Relaxed structures: Ba2OsBiO6

In Ba2OsBiO6, one O atom in 18 was replaced by S or Cl. All runs used one cell of 30 atoms, in which the atoms and the lattice relaxed.

Ba2OsBiO6 (R-3), spin-polarized, not the ground state, relaxed in HSE06:
{"group": "R-3", "cell": {"a": 6.024, "c": 14.575}, "sites": [["Ba", "6c", 0, 0, 0.2513], ["Bi", "3a", 0, 0, 0], ["O", "18f", 0.0293, 0.4709, 0.2441], ["Os", "3b", 0, 0, 0.5]]}

S substituting for O in Ba2OsBiO6 (R-3), 1 in 18, spin-polarized, not the ground state, relaxed in HSE06:
30
Lattice="-6.0187 -0.053 0.0699 -3.0552 -5.3231 0.1056 -0.1665 -0.1933 14.8741" pbc="T T T"
Bi -3.092 -5.322 0.163
O -2.949 -3.327 1.303
O -1.847 -0.758 1.321
Ba -6.085 -3.54 1.367
O -4.619 -1.102 1.519
Os -3.041 -1.769 2.526
O -1.501 -2.459 3.49
O -4.261 -2.802 3.688
O -3.147 -0.212 3.711
Ba -9.058 -5.331 3.817
Bi -6.004 -3.503 5.084
O -5.888 -1.382 5.948
Ba -3.033 -1.749 6.068
O -7.79 -4.206 6.389
O -4.541 -4.448 6.544
Os -8.959 -5.346 7.469
O -4.39 -0.87 8.167
S -1.243 -1.351 8.631
Ba -6.07 -4.104 8.903
O -3.059 -4.038 8.915
Bi -3.291 -2.182 10.096
O -5.119 -2.902 11.318
O -6.315 -5.414 11.441
Ba -6.192 -0.296 11.452
O -1.936 -3.064 11.591
Os -6.31 -3.827 12.581
O -4.759 -4.474 13.547
O -6.34 -2.206 13.723
O -7.505 -4.775 13.84
Ba -3.235 -2.01 13.798

S substituting for O in Ba2OsBiO6 (R-3), 1 in 18, spin-polarized, not the ground state, relaxed in PBEsol:
30
Lattice="-5.9838 -0.0518 0.0691 -3.0364 -5.3232 0.11 -0.1648 -0.2081 14.7736" pbc="T T T"
Bi -3.094 -5.318 0.149
Ba -6.06 -3.53 1.341
O -2.857 -3.309 1.275
O -1.87 -0.694 1.316
O -4.624 -1.168 1.516
Os -3.026 -1.771 2.506
O -1.443 -2.404 3.473
O -4.197 -2.861 3.666
O -3.188 -0.216 3.708
Ba -9.017 -5.358 3.782
Bi -5.983 -3.519 5.043
O -5.809 -1.376 5.891
Ba -3.018 -1.758 6.011
O -7.733 -4.189 6.392
O -4.513 -4.48 6.525
Os -8.912 -5.368 7.443
O -4.329 -0.904 8.137
S -1.223 -1.402 8.551
Ba -6.018 -4.124 8.837
O -3.052 -4.09 8.913
Bi -3.305 -2.144 10.006
O -6.181 -5.4 11.32
O -5.125 -2.815 11.264
Ba -0.204 -0.215 11.28
O -1.949 -3.117 11.537
Os -6.286 -3.824 12.493
O -4.687 -4.423 13.462
O -7.427 -4.865 13.731
O -6.384 -2.24 13.682
Ba -3.234 -2.032 13.698

S substituting for O in Ba2OsBiO6 (R-3), 1 in 18, spin-polarized, not the ground state, relaxed in r2SCAN:
30
Lattice="-6.0328 -0.0497 0.0734 -3.0594 -5.3323 0.1063 -0.1751 -0.1901 14.9074" pbc="T T T"
Bi -3.106 -5.33 0.158
O -2.95 -3.331 1.301
O -1.838 -0.754 1.33
Ba -6.101 -3.545 1.372
O -4.624 -1.099 1.518
Os -3.05 -1.772 2.531
O -1.504 -2.471 3.51
Ba -3.053 -5.289 3.749
O -4.28 -2.806 3.689
O -3.155 -0.203 3.724
Bi -6.029 -3.514 5.1
O -5.915 -1.379 5.959
Ba -3.048 -1.765 6.075
O -7.784 -4.22 6.421
O -4.531 -4.429 6.569
Os -8.985 -5.361 7.501
O -4.399 -0.9 8.199
S -1.259 -1.348 8.643
Ba -6.097 -4.1 8.919
O -3.039 -4.056 8.957
Bi -3.322 -2.166 10.109
O -5.128 -2.889 11.35
Ba -0.193 -0.228 11.402
O -6.325 -5.419 11.458
O -1.941 -3.056 11.617
Os -6.336 -3.823 12.609
O -4.772 -4.477 13.586
O -6.362 -2.203 13.767
Ba -3.26 -2.007 13.821
O -7.531 -4.781 13.869

Cl substituting for O in Ba2OsBiO6 (R-3), 1 in 18, spin-polarized, not the ground state, relaxed in HSE06:
30
Lattice="-5.9861 -0.063 0.0762 -3.0477 -5.3456 0.0958 -0.1822 -0.1565 14.9989" pbc="T T T"
Bi -0.038 -0.021 0.086
O -2.893 -3.373 1.321
O -1.805 -0.77 1.283
Ba -6.048 -3.573 1.439
O -4.596 -1.156 1.493
Os -3.015 -1.784 2.538
O -1.462 -2.429 3.505
O -4.198 -2.8 3.69
O -3.131 -0.209 3.659
Ba -3.035 -5.277 3.754
Bi -6.022 -3.456 5.189
O -5.793 -1.378 5.909
Ba -3.064 -1.683 6.052
O -7.754 -4.118 6.431
O -4.596 -4.502 6.675
Os -8.93 -5.348 7.512
O -4.392 -0.9 8.228
Cl -1.237 -1.35 8.654
Ba -6.144 -4.171 8.987
O -3.109 -4.067 9.128
Bi -3.377 -2.272 10.241
O -5.156 -2.846 11.325
O -6.243 -5.376 11.547
Ba -0.21 -0.225 11.537
O -1.985 -3.075 11.713
Os -6.292 -3.819 12.696
O -4.692 -4.377 13.611
O -6.321 -2.153 13.794
O -7.416 -4.758 13.955
Ba -3.222 -2.008 13.958

Cl substituting for O in Ba2OsBiO6 (R-3), 1 in 18, spin-polarized, not the ground state, relaxed in PBEsol:
30
Lattice="-5.9689 -0.0643 0.0596 -3.0398 -5.3347 0.1076 -0.142 -0.2153 14.8235" pbc="T T T"
Bi -0.047 -0.001 0.045
O -2.829 -3.342 1.305
O -1.846 -0.712 1.297
Ba -6.04 -3.55 1.359
O -4.613 -1.204 1.493
Os -3.012 -1.773 2.511
O -1.429 -2.38 3.506
Ba -3.031 -5.305 3.687
O -4.19 -2.869 3.682
O -3.178 -0.182 3.668
Bi -5.959 -3.497 5.052
O -5.687 -1.351 5.848
Ba -3.018 -1.711 5.966
O -7.715 -4.115 6.485
O -4.547 -4.578 6.562
Os -8.862 -5.365 7.431
O -4.32 -0.94 8.182
Cl -1.206 -1.432 8.516
Ba -6.036 -4.189 8.865
O -3.139 -4.141 9.007
Bi -3.355 -2.237 10.122
O -5.162 -2.811 11.194
O -6.09 -5.423 11.342
Ba -0.212 -0.237 11.366
O -1.967 -3.176 11.583
Os -6.253 -3.861 12.531
O -4.621 -4.393 13.48
O -6.35 -2.24 13.677
O -7.356 -4.908 13.771
Ba -3.18 -2.056 13.798

Cl substituting for O in Ba2OsBiO6 (R-3), 1 in 18, spin-polarized, not the ground state, relaxed in r2SCAN:
30
Lattice="-6.0001 -0.0579 0.0816 -3.0503 -5.3504 0.099 -0.1958 -0.1576 15.0216" pbc="T T T"
Bi -0.044 -0.009 0.074
O -2.91 -3.369 1.319
O -1.808 -0.77 1.294
Ba -6.06 -3.565 1.431
O -4.603 -1.137 1.503
Os -3.025 -1.778 2.544
O -1.471 -2.446 3.524
O -4.227 -2.803 3.701
O -3.127 -0.193 3.679
Ba -3.04 -5.278 3.752
Bi -6.024 -3.463 5.185
O -5.799 -1.368 5.92
Ba -3.061 -1.693 6.064
O -7.753 -4.134 6.474
O -4.584 -4.496 6.687
Os -8.944 -5.355 7.538
O -4.408 -0.937 8.266
Cl -1.26 -1.349 8.668
Ba -6.167 -4.16 8.995
O -3.101 -4.08 9.151
Bi -3.406 -2.253 10.246
O -5.185 -2.844 11.351
Ba -0.23 -0.221 11.541
O -6.275 -5.391 11.56
O -1.994 -3.066 11.737
Os -6.325 -3.818 12.718
O -4.715 -4.395 13.643
O -6.34 -2.159 13.837
O -7.457 -4.767 13.985
Ba -3.251 -1.996 13.97
